Relaxed structures from a DFT study of Ti2N (P42/mnm)

They can include metastable forms and reference structures, such as a clean host or a free molecule. Learned potentials proposed many of the starting structures, and made any amorphous part.

A crystal (Ti2N), relaxed in rev-vdW-DF2:
{"group": "P4_2/mnm", "cell": {"a": 4.931, "c": 3.021}, "sites": [["N", "2b", 0, 0, 0.5], ["Ti", "4f", 0.2033, 0.2033, 0]]}
